Relaxed crystal structures

CaGeO3 (R-3), relaxed in r2SCAN:
{"group": "R-3", "cell": {"a": 5.146, "c": 15.144}, "sites": [["Ca", "6c", 0, 0, 0.3648], ["Ge", "6c", 0, 0, 0.1592], ["O", "18f", 0.3236, 0.055, 0.238]]}

Ge2SiO6 (C2), relaxed in r2SCAN:
{"group": "C2", "cell": {"a": 8.511, "b": 5.019, "c": 5.575, "beta": 90.31}, "sites": [["Si", "2a", 0, 0.457, 0], ["Ge", "4c", 0.2281, 0.7727, 0.3293], ["O", "4c", 0.1436, 0.2694, 0.9128], ["O", "4c", 0.0511, 0.6421, 0.227], ["O", "4c", 0.8082, 0.094, 0.5686]]}

HfGe2O6 (P-31m), relaxed in r2SCAN:
{"group": "P-31m", "cell": {"a": 4.862, "c": 4.541}, "sites": [["Hf", "1a", 0, 0, 0], ["Ge", "2d", "1/3", "2/3", 0.5], ["O", "6k", 0.3515, 0, 0.2721]]}

ThO2 (P42/mnm), relaxed in r2SCAN:
{"group": "P4_2/mnm", "cell": {"a": 5.262, "c": 3.749}, "sites": [["Th", "2a", 0, 0, 0], ["O", "4f", 0.3123, 0.3123, 0]]}

ThGe2O6 (P63/mcm), relaxed in r2SCAN:
{"group": "P6_3/mcm", "cell": {"a": 4.94, "c": 10.164}, "sites": [["Th", "2a", 0, 0, 0.25], ["Ge", "4d", "1/3", "2/3", 0], ["O", "12k", 0.3701, 0, 0.1042]]}
